Relaxed surfaces of ZrNbCu (P4/nmm)

Miller indices refer to the conventional cell with roughly a = 3.4 Å, c = 9.5 Å. A slab's termination, or an adsorbate's site, needn't be the most stable one. Unless it was free, the lattice is the bulk crystal's, which may come from another functional.

A (001) slab (2 Cu, 2 Nb and 2 Zr atoms), relaxed in RPBE:
6
Lattice="3.3863 0 0 0 3.3863 0 0 0 23.2135" pbc="T T F"
Cu 0.847 0.847 7.531
Zr 2.54 2.54 9.03
Nb 0.847 0.847 10.862
Nb 2.54 2.54 12.352
Zr 0.847 0.847 14.183
Cu 2.54 2.54 15.683

A (001) slab with H added as an adsorbate (8 Cu, 1 H, 8 Nb and 8 Zr atoms), relaxed in RPBE with the first 12 atoms held:
25
Lattice="6.7725 0 0 0 6.7725 0 0 0 23.2135" pbc="T T F"
Cu 0.847 0.847 6.281
Cu 4.233 0.847 6.281
Cu 0.847 4.233 6.281
Cu 4.233 4.233 6.281
Zr 2.54 2.54 7.78
Zr 5.926 2.54 7.78
Zr 2.54 5.926 7.78
Zr 5.926 5.926 7.78
Nb 0.847 0.847 9.612
Nb 4.233 0.847 9.612
Nb 0.847 4.233 9.612
Nb 4.233 4.233 9.612
Nb 2.523 2.539 11.109
Nb 5.943 2.539 11.109
Nb 2.518 5.926 11.08
Nb 5.948 5.926 11.08
Zr 4.233 0.826 12.854
Zr 4.233 4.252 12.851
Zr 0.847 0.874 13.014
Zr 0.847 4.203 13.011
Cu 2.703 2.541 14.384
Cu 5.763 2.541 14.384
Cu 2.643 5.922 14.426
Cu 5.823 5.922 14.426
H 0.847 2.54 14.542

A (001) slab with H added as an adsorbate (8 Cu, 1 H, 8 Nb and 8 Zr atoms), relaxed in RPBE with the first 12 atoms held:
25
Lattice="6.7725 0 0 0 6.7725 0 0 0 23.2135" pbc="T T F"
Cu 0.847 0.847 6.281
Cu 4.233 0.847 6.281
Cu 0.847 4.233 6.281
Cu 4.233 4.233 6.281
Zr 2.54 2.54 7.78
Zr 5.926 2.54 7.78
Zr 2.54 5.926 7.78
Zr 5.926 5.926 7.78
Nb 0.847 0.847 9.612
Nb 4.233 0.847 9.612
Nb 0.847 4.233 9.612
Nb 4.233 4.233 9.612
Nb 2.536 2.536 11.13
Nb 5.951 2.532 11.1
Nb 5.941 5.941 11.074
Nb 2.532 5.951 11.1
Zr 4.268 0.842 12.905
Zr 0.842 4.268 12.905
Zr 4.253 4.253 12.866
Zr 0.836 0.836 13.026
Cu 2.565 2.565 14.366
Cu 5.828 2.622 14.425
Cu 2.622 5.828 14.425
Cu 5.84 5.84 14.473
H 1.453 1.453 14.966

A (001) slab with H added as an adsorbate (8 Cu, 1 H, 8 Nb and 8 Zr atoms), relaxed in RPBE with the first 12 atoms held:
25
Lattice="6.7725 0 0 0 6.7725 0 0 0 23.2135" pbc="T T F"
Cu 0.847 0.847 6.281
Cu 4.233 0.847 6.281
Cu 0.847 4.233 6.281
Cu 4.233 4.233 6.281
Zr 2.54 2.54 7.78
Zr 5.926 2.54 7.78
Zr 2.54 5.926 7.78
Zr 5.926 5.926 7.78
Nb 0.847 0.847 9.612
Nb 4.233 0.847 9.612
Nb 0.847 4.233 9.612
Nb 4.233 4.233 9.612
Nb 2.541 2.541 11.098
Nb 5.924 2.541 11.098
Nb 2.541 5.924 11.098
Nb 5.924 5.924 11.098
Zr 0.847 0.847 12.917
Zr 4.233 0.847 12.895
Zr 0.847 4.233 12.895
Zr 4.233 4.233 12.975
Cu 2.46 2.46 14.446
Cu 6.005 2.46 14.446
Cu 2.46 6.005 14.446
Cu 6.005 6.005 14.446
H 0.847 0.847 14.98

A (001) slab with OH added as an adsorbate (8 Cu, 1 H, 8 Nb, 1 O and 8 Zr atoms), relaxed in RPBE with the first 12 atoms held:
26
Lattice="6.7725 0 0 0 6.7725 0 0 0 23.2135" pbc="T T F"
Cu 0.847 0.847 6.281
Cu 4.233 0.847 6.281
Cu 0.847 4.233 6.281
Cu 4.233 4.233 6.281
Zr 2.54 2.54 7.78
Zr 5.926 2.54 7.78
Zr 2.54 5.926 7.78
Zr 5.926 5.926 7.78
Nb 0.847 0.847 9.612
Nb 4.233 0.847 9.612
Nb 0.847 4.233 9.612
Nb 4.233 4.233 9.612
Nb 2.501 2.54 11.128
Nb 5.961 2.54 11.129
Nb 2.496 5.926 11.084
Nb 5.966 5.926 11.084
Zr 4.23 0.828 12.781
Zr 4.23 4.253 12.781
Zr 0.844 0.878 13.087
Zr 0.844 4.203 13.086
Cu 2.969 2.54 14.425
Cu 5.496 2.54 14.421
Cu 2.772 5.927 14.419
Cu 5.687 5.927 14.419
O 0.846 2.538 14.836
H 0.841 2.537 15.807

A (001) slab with OH added as an adsorbate (8 Cu, 1 H, 8 Nb, 1 O and 8 Zr atoms), relaxed in RPBE with the first 12 atoms held:
26
Lattice="6.7725 0 0 0 6.7725 0 0 0 23.2135" pbc="T T F"
Cu 0.847 0.847 6.281
Cu 4.233 0.847 6.281
Cu 0.847 4.233 6.281
Cu 4.233 4.233 6.281
Zr 2.54 2.54 7.78
Zr 5.926 2.54 7.78
Zr 2.54 5.926 7.78
Zr 5.926 5.926 7.78
Nb 0.847 0.847 9.612
Nb 4.233 0.847 9.612
Nb 0.847 4.233 9.612
Nb 4.233 4.233 9.612
Nb 2.525 2.525 11.136
Nb 5.963 2.522 11.104
Nb 2.522 5.963 11.104
Nb 5.956 5.956 11.066
Zr 4.268 4.268 12.767
Zr 4.279 0.853 12.892
Zr 0.853 4.279 12.892
Zr 0.843 0.843 13.15
Cu 2.787 2.787 14.425
Cu 5.653 2.772 14.439
Cu 2.772 5.653 14.439
Cu 5.729 5.729 14.461
O 1.401 1.401 15.139
H 1.198 1.198 16.064

A (001) slab with OH added as an adsorbate (8 Cu, 1 H, 8 Nb, 1 O and 8 Zr atoms), relaxed in RPBE with the first 12 atoms held:
26
Lattice="6.7725 0 0 0 6.7725 0 0 0 23.2135" pbc="T T F"
Cu 0.847 0.847 6.281
Cu 4.233 0.847 6.281
Cu 0.847 4.233 6.281
Cu 4.233 4.233 6.281
Zr 2.54 2.54 7.78
Zr 5.926 2.54 7.78
Zr 2.54 5.926 7.78
Zr 5.926 5.926 7.78
Nb 0.847 0.847 9.612
Nb 4.233 0.847 9.612
Nb 0.847 4.233 9.612
Nb 4.233 4.233 9.612
Nb 2.513 2.513 11.102
Nb 5.953 2.513 11.102
Nb 2.513 5.953 11.102
Nb 5.953 5.953 11.102
Zr 4.233 4.233 12.755
Zr 4.233 0.847 12.885
Zr 0.847 4.233 12.885
Zr 0.847 0.847 13.165
Cu 2.797 2.797 14.431
Cu 5.669 2.797 14.431
Cu 2.797 5.669 14.431
Cu 5.669 5.669 14.431
O 0.847 0.847 15.21
H 0.847 0.847 16.176

A (001) slab (8 Cu, 8 Nb and 8 Zr atoms), relaxed in RPBE with the first 12 atoms held:
24
Lattice="6.7725 0 0 0 6.7725 0 0 0 23.2135" pbc="T T F"
Cu 0.847 0.847 6.281
Cu 4.233 0.847 6.281
Cu 0.847 4.233 6.281
Cu 4.233 4.233 6.281
Zr 2.54 2.54 7.78
Zr 5.926 2.54 7.78
Zr 2.54 5.926 7.78
Zr 5.926 5.926 7.78
Nb 0.847 0.847 9.612
Nb 4.233 0.847 9.612
Nb 0.847 4.233 9.612
Nb 4.233 4.233 9.612
Nb 2.537 2.54 11.092
Nb 5.924 2.54 11.091
Nb 2.536 5.926 11.093
Nb 5.925 5.926 11.093
Zr 4.233 0.845 12.921
Zr 0.845 0.851 12.924
Zr 0.845 4.23 12.923
Zr 4.232 4.236 12.922
Cu 2.565 2.54 14.415
Cu 5.898 2.54 14.417
Cu 2.523 5.927 14.414
Cu 5.941 5.927 14.416
